Relaxed crystal structures

Cu64Cl (Fm-3m), no spin, relaxed in r2SCAN:
{"group": "Fm-3m", "cell": {"a": 14.487}, "sites": [["Cl", "4a", 0, 0, 0], ["Cu", "32f", 0.1267, 0.1267, 0.1267], ["Cu", "32f", 0.3752, 0.3752, 0.3752], ["Cu", "24e", 0.1513, 0, 0], ["Cu", "24e", 0.3747, 0, 0], ["Cu", "48g", 0.1263, 0.25, 0.25], ["Cu", "96j", 0, 0.1286, 0.2527]]}

Cu56Si8N (F-43m), no spin, relaxed in r2SCAN:
{"group": "F-43m", "cell": {"a": 14.408}, "sites": [["N", "4a", 0, 0, 0], ["Si", "16e", 0.129, 0.129, 0.129], ["Si", "16e", 0.625, 0.625, 0.625], ["Cu", "16e", 0.375, 0.375, 0.375], ["Cu", "16e", 0.8739, 0.8739, 0.8739], ["Cu", "24f", 0.1333, 0, 0], ["Cu", "24f", 0.3756, 0, 0], ["Cu", "24g", 0.1251, 0.25, 0.25], ["Cu", "24g", 0.6253, 0.25, 0.25], ["Cu", "96i", 0.2511, 0.1257, -0.0001]]}

Cu64N (Fm-3m), no spin, relaxed in r2SCAN:
{"group": "Fm-3m", "cell": {"a": 14.374}, "sites": [["N", "4a", 0, 0, 0], ["Cu", "32f", 0.1267, 0.1267, 0.1267], ["Cu", "32f", 0.3751, 0.3751, 0.3751], ["Cu", "24e", 0.1333, 0, 0], ["Cu", "24e", 0.375, 0, 0], ["Cu", "48g", 0.1251, 0.25, 0.25], ["Cu", "96j", 0, 0.1257, 0.2511]]}
